Relaxed structures from a DFT study of Al(CH3CH(CH2)CH3)3 adsorbed on Al-terminated θ-CuAl2(001) precovered with 1.6 acac per nm²

They can include metastable forms and reference structures, such as a clean host or a free molecule. Learned potentials proposed many of the starting structures, and made any amorphous part.

A slab (Al81C27Cu30H48O6), relaxed in rev-vdW-DF2 with the first 60 atoms held:
192
Lattice="13.5152 0 0 0 13.5152 0 0 0 30" pbc="T T F"
Al 2.275 0.068 6
Al 5.474 0.428 6
Al 13.447 2.275 6
Al 3.131 2.635 6
Al 7.681 2.771 6
Al 10.88 3.131 6
Al 5.338 4.978 6
Al 8.537 5.338 6
Al 13.087 5.474 6
Al 2.771 5.834 6
Al 10.744 7.681 6
Al 0.428 8.041 6
Al 4.978 8.177 6
Al 8.177 8.537 6
Al 2.635 10.384 6
Al 5.834 10.744 6
Al 10.384 10.88 6
Al 0.068 11.24 6
Al 8.041 13.087 6
Al 11.24 13.447 6
Cu 0 0 7.218
Cu 9.461 1.352 7.218
Cu 5.406 2.703 7.218
Cu 1.352 4.055 7.218
Cu 10.812 5.406 7.218
Cu 6.758 6.758 7.218
Cu 2.703 8.109 7.218
Cu 12.164 9.461 7.218
Cu 8.109 10.812 7.218
Cu 4.055 12.164 7.218
Al 3.987 0.924 8.435
Al 7.186 1.284 8.435
Al 11.736 1.419 8.435
Al 1.419 1.779 8.435
Al 9.393 3.627 8.435
Al 12.591 3.987 8.435
Al 3.627 4.122 8.435
Al 6.826 4.482 8.435
Al 1.284 6.33 8.435
Al 4.482 6.69 8.435
Al 9.033 6.826 8.435
Al 12.232 7.186 8.435
Al 6.69 9.033 8.435
Al 9.889 9.393 8.435
Al 0.924 9.529 8.435
Al 4.122 9.889 8.435
Al 12.096 11.736 8.435
Al 1.779 12.096 8.435
Al 6.33 12.232 8.435
Al 9.529 12.591 8.435
Cu 0 0 9.653
Cu 9.461 1.352 9.653
Cu 5.406 2.703 9.653
Cu 1.352 4.055 9.653
Cu 10.812 5.406 9.653
Cu 6.758 6.758 9.653
Cu 2.703 8.109 9.653
Cu 12.164 9.461 9.653
Cu 8.109 10.812 9.653
Cu 4.055 12.164 9.653
Al 5.527 0.409 10.728
Al 5.263 5.018 10.73
Al 13.124 5.54 10.713
Al 13.384 2.287 10.785
Al 8.508 5.317 10.839
Al 10.698 7.665 10.842
Al 4.954 8.195 10.799
Al 2.663 10.343 10.832
Al 5.836 10.726 10.824
Al 10.402 10.895 10.781
Al 0.095 11.213 10.792
Al 8.034 13.082 10.828
Al 11.249 13.414 10.761
Al 2.309 0.102 10.853
Al 3.173 2.661 10.9
Al 7.71 2.784 10.9
Al 10.85 3.136 10.877
Al 2.725 5.833 10.926
Al 0.46 8.071 10.856
Al 8.148 8.548 10.879
Cu 6.731 6.854 12.023
Cu 9.487 1.305 12.055
Cu 5.474 2.742 12.123
Cu 1.375 4.009 12.116
Cu 10.76 5.379 12.128
Cu 8.104 10.787 12.139
Cu 4.049 12.139 12.121
Cu 0.022 0.002 12.157
Cu 2.652 8.064 12.238
Cu 12.197 9.391 12.195
Al 1.703 11.762 12.93
Al 1.478 1.743 13.034
Al 12.63 3.99 13.021
Al 12.485 6.973 12.97
Al 9.875 9.288 12.98
Al 4.243 0.841 13.098
Al 6.61 4.717 13.145
Al 4.507 6.604 13.071
Al 4.311 9.797 13.057
Al 12.056 11.708 13.074
Al 6.371 12.35 13.06
Al 9.58 12.566 13.081
Al 11.674 1.25 13.16
Al 7.229 1.343 13.228
Al 8.905 6.518 13.235
Al 9.393 3.435 13.329
Al 3.706 4.051 13.375
Al 6.772 8.98 13.41
Al 1.471 6.061 13.522
Al 0.787 9.076 13.597
O 2.893 1.474 14.22
O 11.949 2.745 14.278
O 9.26 8.029 14.253
O 7.934 5.484 14.507
O 8.021 2.388 14.599
C 10.635 3.253 14.93
C 3.263 2.805 14.951
C 8.024 8.498 15.023
H 11.559 5.219 15.223
O 1.906 5.518 15.193
H 11.659 8.659 15.289
H 8.867 10.503 15.268
H 5.311 2.099 15.35
Al 1.101 11.214 15.435
H 4.417 11.346 15.396
C 8.742 1.855 15.644
H 1.833 8.216 15.595
C 7.491 6.069 15.698
C 0.938 8.862 15.705
C 10.043 2.195 15.786
C 2.104 3.195 15.782
C 11.009 4.445 15.79
H 12.032 11.034 15.818
H 11.838 13.409 15.777
C 4.395 2.402 15.888
C 7.527 7.402 15.896
C 8.459 9.68 15.88
H 7.555 0.098 15.963
C 1.607 4.449 15.957
H 13.493 7.015 16.031
H 6.191 4.463 16.221
H 10.094 4.921 16.177
H 3.671 9.127 16.167
H 0.639 0.592 16.27
C 11.922 8.407 16.328
C 12.852 11.59 16.306
H 7.586 10.085 16.416
H 2.69 12.907 16.364
C 7.977 0.94 16.54
H 4.073 1.569 16.539
H 1.79 2.455 16.528
H 4.645 3.252 16.538
C 13.394 8.021 16.467
H 1.357 9.566 16.467
C 4.089 11.267 16.455
H 10.598 1.816 16.65
H 11.281 7.563 16.632
H 9.218 9.383 16.624
C 2.658 11.816 16.555
H 11.623 4.133 16.651
C 6.99 5.066 16.68
C 12.332 12.986 16.676
H 13.367 5.29 16.907
H 7.136 7.735 16.862
H 5.247 9.467 16.894
C 4.196 9.796 16.866
H 7.124 1.47 16.995
H 7.79 4.364 16.972
H 11.657 9.266 16.961
H 5.043 13.162 16.983
C 13.435 0.441 17.09
C 0.76 4.733 17.163
H 6.1 11.745 17.191
H 8.616 0.54 17.336
H 13.025 11.038 17.257
C 5.063 12.107 17.291
H 13.02 1.429 17.352
H 10.428 12.235 17.446
H 6.593 5.554 17.579
H 2.316 11.722 17.609
H 0.481 3.803 17.675
C 11.272 12.86 17.778
H 1.334 5.355 17.868
H 3.768 9.641 17.872
H 0.476 0.064 17.965
C 0.254 7.95 17.953
H 10.877 0.323 18.094
H 1.295 7.623 18.093
H 0.147 8.946 18.416
H 4.791 12.062 18.36
H 13.112 7.258 18.503
H 11.712 12.382 18.669

A slab (Al81C27Cu30H48O6), relaxed in rev-vdW-DF2 with the first 60 atoms held:
192
Lattice="13.5152 0 0 0 13.5152 0 0 0 30" pbc="T T F"
Al 2.275 0.068 6
Al 5.474 0.428 6
Al 13.447 2.275 6
Al 3.131 2.635 6
Al 7.681 2.771 6
Al 10.88 3.131 6
Al 5.338 4.978 6
Al 8.537 5.338 6
Al 13.087 5.474 6
Al 2.771 5.834 6
Al 10.744 7.681 6
Al 0.428 8.041 6
Al 4.978 8.177 6
Al 8.177 8.537 6
Al 2.635 10.384 6
Al 5.834 10.744 6
Al 10.384 10.88 6
Al 0.068 11.24 6
Al 8.041 13.087 6
Al 11.24 13.447 6
Cu 0 0 7.218
Cu 9.461 1.352 7.218
Cu 5.406 2.703 7.218
Cu 1.352 4.055 7.218
Cu 10.812 5.406 7.218
Cu 6.758 6.758 7.218
Cu 2.703 8.109 7.218
Cu 12.164 9.461 7.218
Cu 8.109 10.812 7.218
Cu 4.055 12.164 7.218
Al 3.987 0.924 8.435
Al 7.186 1.284 8.435
Al 11.736 1.419 8.435
Al 1.419 1.779 8.435
Al 9.393 3.627 8.435
Al 12.591 3.987 8.435
Al 3.627 4.122 8.435
Al 6.826 4.482 8.435
Al 1.284 6.33 8.435
Al 4.482 6.69 8.435
Al 9.033 6.826 8.435
Al 12.232 7.186 8.435
Al 6.69 9.033 8.435
Al 9.889 9.393 8.435
Al 0.924 9.529 8.435
Al 4.122 9.889 8.435
Al 12.096 11.736 8.435
Al 1.779 12.096 8.435
Al 6.33 12.232 8.435
Al 9.529 12.591 8.435
Cu 0 0 9.653
Cu 9.461 1.352 9.653
Cu 5.406 2.703 9.653
Cu 1.352 4.055 9.653
Cu 10.812 5.406 9.653
Cu 6.758 6.758 9.653
Cu 2.703 8.109 9.653
Cu 12.164 9.461 9.653
Cu 8.109 10.812 9.653
Cu 4.055 12.164 9.653
Al 5.527 0.409 10.728
Al 5.263 5.018 10.729
Al 13.124 5.54 10.713
Al 13.384 2.287 10.785
Al 8.508 5.317 10.84
Al 10.699 7.665 10.843
Al 4.954 8.194 10.8
Al 2.664 10.342 10.832
Al 5.836 10.726 10.823
Al 10.402 10.894 10.781
Al 0.096 11.212 10.792
Al 8.035 13.081 10.828
Al 11.249 13.414 10.761
Al 2.309 0.101 10.853
Al 3.173 2.66 10.9
Al 7.71 2.784 10.9
Al 10.85 3.136 10.877
Al 2.725 5.832 10.926
Al 0.46 8.071 10.857
Al 8.149 8.547 10.879
Cu 6.731 6.854 12.023
Cu 9.487 1.304 12.054
Cu 5.475 2.741 12.122
Cu 1.376 4.007 12.117
Cu 10.759 5.378 12.129
Cu 8.106 10.787 12.138
Cu 4.05 12.138 12.121
Cu 0.022 0.001 12.157
Cu 2.654 8.063 12.237
Cu 12.199 9.39 12.197
Al 1.705 11.762 12.931
Al 1.478 1.742 13.034
Al 12.63 3.99 13.021
Al 12.486 6.972 12.972
Al 9.876 9.286 12.981
Al 4.243 0.839 13.096
Al 6.611 4.715 13.143
Al 4.506 6.6 13.069
Al 4.311 9.797 13.057
Al 12.055 11.707 13.073
Al 6.371 12.348 13.061
Al 9.58 12.566 13.08
Al 11.674 1.249 13.16
Al 7.229 1.342 13.227
Al 8.904 6.516 13.237
Al 9.392 3.433 13.33
Al 3.707 4.047 13.378
Al 6.773 8.982 13.408
Al 1.472 6.058 13.523
Al 0.79 9.073 13.598
O 2.893 1.47 14.219
O 11.95 2.744 14.278
O 9.259 8.028 14.254
O 7.929 5.486 14.508
O 8.021 2.385 14.599
C 10.635 3.249 14.93
C 3.266 2.799 14.954
C 8.023 8.501 15.022
H 11.553 5.217 15.227
O 1.91 5.511 15.192
H 5.314 2.09 15.35
H 11.665 8.655 15.292
H 8.871 10.502 15.268
Al 1.117 11.211 15.437
H 4.447 11.365 15.425
C 8.743 1.85 15.643
H 1.84 8.209 15.595
C 7.479 6.073 15.696
C 0.947 8.856 15.705
C 10.044 2.188 15.784
C 2.108 3.189 15.784
C 11.006 4.44 15.792
H 12.049 11.029 15.815
H 11.857 13.406 15.773
C 4.397 2.388 15.888
C 7.519 7.406 15.893
C 8.46 9.681 15.88
H 7.556 0.091 15.959
C 1.61 4.443 15.957
H 13.499 7.011 16.033
H 3.692 9.128 16.129
H 6.164 4.475 16.206
H 10.089 4.913 16.181
H 0.653 0.587 16.286
C 11.929 8.405 16.331
C 12.866 11.586 16.305
H 7.587 10.088 16.415
H 2.702 12.897 16.387
C 7.978 0.933 16.537
H 4.074 1.55 16.532
H 1.793 2.45 16.531
H 4.647 3.232 16.546
C 13.402 8.018 16.469
H 1.367 9.56 16.466
C 4.104 11.259 16.476
H 10.6 1.807 16.646
H 11.289 7.562 16.639
H 9.217 9.382 16.625
C 2.67 11.803 16.568
H 11.621 4.128 16.652
C 6.963 5.074 16.672
C 12.344 12.98 16.674
H 13.368 5.283 16.904
H 7.123 7.741 16.857
H 5.256 9.45 16.886
C 4.206 9.779 16.852
H 7.125 1.462 16.992
H 7.755 4.366 16.971
H 11.666 9.265 16.962
C 13.443 0.434 17.1
H 5.04 13.143 17.075
C 0.761 4.728 17.162
H 8.616 0.531 17.332
H 13.038 11.034 17.257
H 6.103 11.726 17.254
H 13.027 1.421 17.362
C 5.062 12.079 17.35
H 10.433 12.227 17.426
H 6.56 5.562 17.568
H 2.319 11.699 17.618
H 0.482 3.798 17.675
H 3.764 9.598 17.848
C 11.275 12.851 17.767
H 1.333 5.351 17.867
H 0.478 0.054 17.978
C 0.263 7.946 17.954
H 10.877 0.313 18.084
H 1.304 7.619 18.093
H 0.158 8.942 18.417
H 4.776 12 18.413
H 13.122 7.255 18.506
H 11.708 12.369 18.66

A slab (Al81C27Cu30H48O6), relaxed in rev-vdW-DF2 with the first 60 atoms held:
192
Lattice="13.5152 0 0 0 13.5152 0 0 0 30" pbc="T T F"
Al 2.275 0.068 6
Al 5.474 0.428 6
Al 13.447 2.275 6
Al 3.131 2.635 6
Al 7.681 2.771 6
Al 10.88 3.131 6
Al 5.338 4.978 6
Al 8.537 5.338 6
Al 13.087 5.474 6
Al 2.771 5.834 6
Al 10.744 7.681 6
Al 0.428 8.041 6
Al 4.978 8.177 6
Al 8.177 8.537 6
Al 2.635 10.384 6
Al 5.834 10.744 6
Al 10.384 10.88 6
Al 0.068 11.24 6
Al 8.041 13.087 6
Al 11.24 13.447 6
Cu 0 0 7.218
Cu 9.461 1.352 7.218
Cu 5.406 2.703 7.218
Cu 1.352 4.055 7.218
Cu 10.812 5.406 7.218
Cu 6.758 6.758 7.218
Cu 2.703 8.109 7.218
Cu 12.164 9.461 7.218
Cu 8.109 10.812 7.218
Cu 4.055 12.164 7.218
Al 3.987 0.924 8.435
Al 7.186 1.284 8.435
Al 11.736 1.419 8.435
Al 1.419 1.779 8.435
Al 9.393 3.627 8.435
Al 12.591 3.987 8.435
Al 3.627 4.122 8.435
Al 6.826 4.482 8.435
Al 1.284 6.33 8.435
Al 4.482 6.69 8.435
Al 9.033 6.826 8.435
Al 12.232 7.186 8.435
Al 6.69 9.033 8.435
Al 9.889 9.393 8.435
Al 0.924 9.529 8.435
Al 4.122 9.889 8.435
Al 12.096 11.736 8.435
Al 1.779 12.096 8.435
Al 6.33 12.232 8.435
Al 9.529 12.591 8.435
Cu 0 0 9.653
Cu 9.461 1.352 9.653
Cu 5.406 2.703 9.653
Cu 1.352 4.055 9.653
Cu 10.812 5.406 9.653
Cu 6.758 6.758 9.653
Cu 2.703 8.109 9.653
Cu 12.164 9.461 9.653
Cu 8.109 10.812 9.653
Cu 4.055 12.164 9.653
Al 8.545 5.305 10.746
Al 2.3 0.087 10.761
Al 13.459 2.265 10.819
Al 3.145 2.625 10.832
Al 7.699 2.802 10.758
Al 10.911 3.111 10.787
Al 5.309 4.998 10.811
Al 2.774 5.836 10.815
Al 10.702 7.697 10.835
Al 0.405 7.981 10.753
Al 5.01 8.228 10.751
Al 2.589 10.439 10.824
Al 10.4 10.872 10.822
Al 7.965 13.095 10.785
Al 11.287 13.431 10.826
Al 5.424 0.431 10.911
Al 13.094 5.421 10.873
Al 8.169 8.556 10.898
Al 5.859 10.782 10.886
Al 13.51 11.284 10.943
Cu 0.05 0.021 12.085
Cu 9.506 1.351 12.133
Cu 5.408 2.711 12.12
Cu 6.777 6.76 12.093
Cu 2.693 8.145 12.1
Cu 12.166 9.475 12.134
Cu 4.082 12.156 12.15
Cu 1.347 4.031 12.165
Cu 10.864 5.386 12.155
Cu 8.113 10.792 12.163
Al 9.683 12.547 12.867
Al 7.22 1.231 12.951
Al 6.926 4.462 13.017
Al 9.049 6.753 13.005
Al 12.387 7.165 13.044
Al 0.951 9.589 12.972
Al 4.322 9.769 12.999
Al 1.609 1.72 13.06
Al 9.406 3.618 13.106
Al 12.502 3.636 13.06
Al 3.67 4.266 13.067
Al 1.347 6.332 13.138
Al 4.519 6.796 13.12
Al 1.889 12.368 13.22
Al 10.039 9.541 13.306
Al 4.111 0.901 13.42
Al 11.73 1.077 13.401
Al 6.825 8.921 13.397
Al 6.317 11.922 13.45
Al 11.922 11.611 14.036
O 1.284 10.921 14.242
O 6.644 0.067 14.277
O 9.312 8.09 14.262
O 10.566 10.409 14.892
O 5.698 11.109 14.94
O 11.987 13.445 14.942
C 5.422 0.598 15.017
C 8.094 8.576 15.028
H 6.296 2.601 15.155
C 0.085 11.202 15.157
H 7.321 6.554 15.343
H 13.327 9.062 15.52
C 13.056 0.004 15.808
C 5.894 1.806 15.806
H 13.328 2.125 15.848
C 8.456 9.765 15.842
C 9.536 10.577 15.818
H 3.957 4.505 15.868
C 7.602 7.447 15.927
C 4.964 11.749 15.881
C 0.369 12.454 15.909
C 4.837 13.097 15.925
H 1.992 5.912 15.967
H 10.616 6.555 16.026
H 12.034 4.503 16.063
H 13.098 6.753 16.106
C 0.013 9.995 16.078
H 9.743 12.689 16.159
H 3.596 10.151 16.28
H 5.049 2.241 16.356
H 3.381 6.898 16.414
H 6.675 1.516 16.533
H 6.697 7.788 16.456
C 13.187 1.286 16.553
H 0.96 9.868 16.637
H 7.698 10.022 16.586
H 1.196 12.489 16.632
H 4.208 -0.001 16.716
H 1.94 3.383 16.727
H 8.354 7.159 16.679
C 9.727 11.744 16.73
C 2.749 6.057 16.767
H 12.711 10.117 16.805
C 4.286 10.817 16.833
C 3.607 4.783 16.888
C 11.128 6.932 16.926
H 11.095 8.032 16.886
H 0.053 4.459 16.965
C 12.548 4.874 16.966
C 12.559 6.402 17.011
H 12.265 1.502 17.118
H 0.524 1.255 17.244
H 5.462 5.832 17.348
H 5.024 10.168 17.332
H 10.693 11.674 17.261
C 2.772 3.611 17.409
H 3.371 2.694 17.526
H 8.92 11.798 17.472
H 3.716 11.357 17.601
C 4.856 5.002 17.742
H 5.489 4.101 17.76
H 12.019 4.465 17.845
H 10.548 6.609 17.808
C 13.3 6.916 18.255
H 13.16 8.013 18.347
H 2.344 3.838 18.406
Al 1.733 6.607 18.392
H 4.495 8.09 18.545
H 4.591 5.246 18.783
H 2.251 9.373 18.809
H 12.813 6.506 19.164
C 4.639 8.23 19.63
H 5.185 9.175 19.777
C 2.442 9.43 19.898
H 5.279 7.408 19.984
H 2.943 10.393 20.085
C 2.531 6.917 20.19
C 3.296 8.247 20.363
H 1.465 9.447 20.405
H 3.184 6.077 20.488
H 1.682 6.903 20.9
H 3.511 8.398 21.438

A slab (Al81C27Cu30H48O6), relaxed in rev-vdW-DF2 with the first 60 atoms held:
192
Lattice="13.5152 0 0 0 13.5152 0 0 0 30" pbc="T T F"
Al 2.275 0.068 6
Al 5.474 0.428 6
Al 13.447 2.275 6
Al 3.131 2.635 6
Al 7.681 2.771 6
Al 10.88 3.131 6
Al 5.338 4.978 6
Al 8.537 5.338 6
Al 13.087 5.474 6
Al 2.771 5.834 6
Al 10.744 7.681 6
Al 0.428 8.041 6
Al 4.978 8.177 6
Al 8.177 8.537 6
Al 2.635 10.384 6
Al 5.834 10.744 6
Al 10.384 10.88 6
Al 0.068 11.24 6
Al 8.041 13.087 6
Al 11.24 13.447 6
Cu 0 0 7.218
Cu 9.461 1.352 7.218
Cu 5.406 2.703 7.218
Cu 1.352 4.055 7.218
Cu 10.812 5.406 7.218
Cu 6.758 6.758 7.218
Cu 2.703 8.109 7.218
Cu 12.164 9.461 7.218
Cu 8.109 10.812 7.218
Cu 4.055 12.164 7.218
Al 3.987 0.924 8.435
Al 7.186 1.284 8.435
Al 11.736 1.419 8.435
Al 1.419 1.779 8.435
Al 9.393 3.627 8.435
Al 12.591 3.987 8.435
Al 3.627 4.122 8.435
Al 6.826 4.482 8.435
Al 1.284 6.33 8.435
Al 4.482 6.69 8.435
Al 9.033 6.826 8.435
Al 12.232 7.186 8.435
Al 6.69 9.033 8.435
Al 9.889 9.393 8.435
Al 0.924 9.529 8.435
Al 4.122 9.889 8.435
Al 12.096 11.736 8.435
Al 1.779 12.096 8.435
Al 6.33 12.232 8.435
Al 9.529 12.591 8.435
Cu 0 0 9.653
Cu 9.461 1.352 9.653
Cu 5.406 2.703 9.653
Cu 1.352 4.055 9.653
Cu 10.812 5.406 9.653
Cu 6.758 6.758 9.653
Cu 2.703 8.109 9.653
Cu 12.164 9.461 9.653
Cu 8.109 10.812 9.653
Cu 4.055 12.164 9.653
Al 7.702 2.788 10.749
Al 10.409 10.955 10.713
Al 2.298 0.083 10.762
Al 13.44 2.268 10.85
Al 10.898 3.118 10.809
Al 5.312 4.987 10.803
Al 8.544 5.31 10.767
Al 2.786 5.829 10.786
Al 10.677 7.71 10.832
Al 0.409 7.968 10.755
Al 5.017 8.161 10.815
Al 2.576 10.435 10.786
Al 5.857 10.738 10.811
Al 5.446 0.436 10.917
Al 3.15 2.635 10.852
Al 13.084 5.419 10.855
Al 0.033 11.266 10.895
Al 8.007 13.101 10.859
Al 11.289 13.474 10.9
Al 8.096 8.566 10.966
Cu 10.81 5.425 12.148
Cu 6.77 6.721 12.078
Cu 2.733 8.087 12.129
Cu 12.196 9.455 12.12
Cu 8.087 10.811 12.127
Cu 4.088 12.16 12.134
Cu 0.04 13.512 12.083
Cu 9.52 1.297 12.191
Cu 5.366 2.707 12.151
Cu 1.372 4.036 12.15
Al 4.285 9.822 12.854
Al 7.221 1.346 13.019
Al 1.628 1.722 13.029
Al 6.921 4.444 13.028
Al 12.387 7.139 13.032
Al 0.999 9.579 12.959
Al 9.725 12.441 13.015
Al 9.414 3.598 13.116
Al 12.525 3.801 13.063
Al 3.705 4.435 13.055
Al 1.348 6.31 13.141
Al 8.985 6.761 13.1
Al 9.961 9.521 13.056
Al 6.349 12.023 13.31
Al 1.901 12.404 13.257
Al 4.095 0.832 13.431
Al 11.801 1.268 13.403
Al 4.674 6.948 13.394
Al 12.219 11.705 13.423
Al 6.613 9.243 14.042
O 9.374 8.192 14.241
O 1.282 10.921 14.224
O 6.638 0.104 14.275
O 5.595 7.706 14.934
O 6.245 11.017 14.903
C 5.374 0.438 15.043
O 12.128 0.452 14.992
C 0.002 11.376 14.989
C 8.216 8.596 15.156
H 5.962 2.522 15.322
H 12.979 9.296 15.406
H 9.199 10.495 15.606
H 8.633 0.065 15.705
C 13.244 0.274 15.714
C 0.411 12.608 15.715
H 5.377 5.131 15.775
C 6.436 6.995 15.763
C 5.331 11.491 15.838
C 5.666 1.646 15.924
H 0.322 2.329 15.866
C 7.732 7.375 15.858
C 13.191 10.238 15.942
C 4.959 12.791 15.873
C 8.822 9.597 16.129
H 8.921 2.572 16.163
H 4.246 9.669 16.171
H 10.263 13.179 16.307
H 1.262 12.519 16.407
C 0.167 1.457 16.526
H 4.754 1.924 16.477
C 5.81 5.854 16.489
H 12.291 10.499 16.521
H 10.602 2.237 16.636
H 8.394 6.839 16.551
H 4.22 13.047 16.639
C 9.218 13.353 16.61
H 6.463 1.429 16.655
H 9.66 9.144 16.691
H 0.502 10.059 16.654
C 4.792 10.436 16.747
H 8.061 9.938 16.848
C 9.569 2.3 17.016
H 8.811 12.408 17.015
H 1.097 1.252 17.073
H 6.546 5.336 17.118
H 4.978 6.21 17.119
H 12.895 1.74 17.244
H 5.61 9.921 17.279
H 4.112 10.867 17.493
C 9.142 0.967 17.64
H 9.524 3.119 17.751
H 8.084 1.071 17.954
H 6.994 12.325 18.537
H 11.031 0.489 18.597
H 12.214 11.892 18.807
C 9.966 0.591 18.882
H 12.271 10.138 19.111
H 4.618 12.504 19.441
H 7.276 10.866 19.491
C 12.543 11.121 19.526
C 7.373 11.969 19.515
H 9.94 1.41 19.629
H 0.127 11.171 19.578
H 6.246 0.99 19.73
Al 9.296 12.434 19.713
H 4.901 11 20.351
C 4.989 12.096 20.397
H 10.112 10.172 20.485
C 6.444 12.526 20.617
C 6.529 0.539 20.697
H 11.987 0.005 20.841
C 10.373 11.194 20.825
H 7.548 0.888 20.934
C 11.903 11.339 20.898
H 4.328 12.461 21.2
H 5.854 0.943 21.466
C 12.317 12.69 21.487
H 12.299 10.553 21.571
H 6.768 12.117 21.594
H 13.411 12.762 21.59
H 9.945 11.256 21.846
H 11.874 12.842 22.484

A slab (Al80C15Cu30H21O6), relaxed in rev-vdW-DF2 with the first 60 atoms held:
152
Lattice="13.5152 0 0 0 13.5152 0 0 0 30" pbc="T T F"
Al 2.275 0.068 6
Al 5.474 0.428 6
Al 13.447 2.275 6
Al 3.131 2.635 6
Al 7.681 2.771 6
Al 10.88 3.131 6
Al 5.338 4.978 6
Al 8.537 5.338 6
Al 13.087 5.474 6
Al 2.771 5.834 6
Al 10.744 7.681 6
Al 0.428 8.041 6
Al 4.978 8.177 6
Al 8.177 8.537 6
Al 2.635 10.384 6
Al 5.834 10.744 6
Al 10.384 10.88 6
Al 0.068 11.24 6
Al 8.041 13.087 6
Al 11.24 13.447 6
Cu 0 0 7.218
Cu 9.461 1.352 7.218
Cu 5.406 2.703 7.218
Cu 1.352 4.055 7.218
Cu 10.812 5.406 7.218
Cu 6.758 6.758 7.218
Cu 2.703 8.109 7.218
Cu 12.164 9.461 7.218
Cu 8.109 10.812 7.218
Cu 4.055 12.164 7.218
Al 3.987 0.924 8.435
Al 7.186 1.284 8.435
Al 11.736 1.419 8.435
Al 1.419 1.779 8.435
Al 9.393 3.627 8.435
Al 12.591 3.987 8.435
Al 3.627 4.122 8.435
Al 6.826 4.482 8.435
Al 1.284 6.33 8.435
Al 4.482 6.69 8.435
Al 9.033 6.826 8.435
Al 12.232 7.186 8.435
Al 6.69 9.033 8.435
Al 9.889 9.393 8.435
Al 0.924 9.529 8.435
Al 4.122 9.889 8.435
Al 12.096 11.736 8.435
Al 1.779 12.096 8.435
Al 6.33 12.232 8.435
Al 9.529 12.591 8.435
Cu 0 0 9.653
Cu 9.461 1.352 9.653
Cu 5.406 2.703 9.653
Cu 1.352 4.055 9.653
Cu 10.812 5.406 9.653
Cu 6.758 6.758 9.653
Cu 2.703 8.109 9.653
Cu 12.164 9.461 9.653
Cu 8.109 10.812 9.653
Cu 4.055 12.164 9.653
Al 5.522 0.424 10.744
Al 5.296 5.015 10.739
Al 13.104 5.519 10.748
Al 2.315 0.138 10.835
Al 13.373 2.291 10.771
Al 8.51 5.312 10.835
Al 10.691 7.654 10.824
Al 0.437 8.028 10.809
Al 4.987 8.232 10.762
Al 5.847 10.756 10.842
Al 10.398 10.889 10.794
Al 0.096 11.224 10.814
Al 8.028 13.087 10.822
Al 11.249 13.41 10.757
Al 3.19 2.718 10.95
Al 7.702 2.788 10.905
Al 10.838 3.135 10.877
Al 2.76 5.823 10.92
Al 8.157 8.551 10.868
Al 2.664 10.368 10.86
Cu 6.758 6.85 12.013
Cu 9.476 1.308 12.057
Cu 1.359 4.041 12.1
Cu 12.144 9.4 12.148
Cu 4.055 12.171 12.144
Cu 0.029 0.018 12.156
Cu 5.46 2.783 12.162
Cu 10.756 5.375 12.153
Cu 2.708 8.08 12.16
Cu 8.112 10.783 12.151
Al 1.464 1.786 13.012
Al 12.629 3.989 13.02
Al 4.556 6.718 13.048
Al 12.442 7.056 13.018
Al 9.866 9.232 12.985
Al 1.745 11.94 13.046
Al 4.191 0.892 13.102
Al 11.672 1.243 13.143
Al 0.907 9.468 13.145
Al 4.323 9.822 13.07
Al 12.079 11.716 13.089
Al 6.383 12.379 13.066
Al 9.597 12.563 13.062
Al 7.213 1.374 13.248
Al 6.459 4.767 13.238
Al 8.875 6.46 13.264
Al 9.412 3.413 13.366
Al 1.41 6.247 13.359
Al 6.784 8.974 13.41
Al 3.576 4.204 13.591
O 2.827 1.494 14.255
O 11.976 2.725 14.271
O 9.251 7.976 14.271
O 7.853 5.456 14.534
O 8.052 2.341 14.651
O 2.32 5.386 14.79
C 3.217 2.765 15.032
C 10.671 3.186 14.955
C 8.023 8.474 15.031
H 11.486 5.189 15.271
H 8.892 10.467 15.265
H 5.234 2.009 15.442
C 8.804 1.745 15.637
C 7.414 6.064 15.718
C 10.11 2.075 15.765
C 2.063 3.284 15.819
C 11.034 4.359 15.844
C 1.734 4.596 15.75
C 7.489 7.397 15.906
C 8.49 9.646 15.884
H 7.638 13.474 15.878
C 4.313 2.297 15.979
H 0.052 5.875 16.148
H 6.005 4.545 16.23
H 10.123 4.755 16.319
H 7.637 10.057 16.448
C 8.077 0.763 16.495
H 3.969 1.43 16.573
H 10.696 1.629 16.58
H 1.615 2.669 16.611
H 11.735 4.055 16.641
H 9.269 9.333 16.602
H 4.573 3.103 16.68
C 6.851 5.085 16.69
C 0.837 5.327 16.691
H 7.09 7.75 16.861
H 7.241 1.253 17.02
H 7.602 4.325 16.964
H 8.753 0.316 17.235
H 1.425 6.078 17.245
H 0.371 4.642 17.41
H 6.495 5.585 17.599
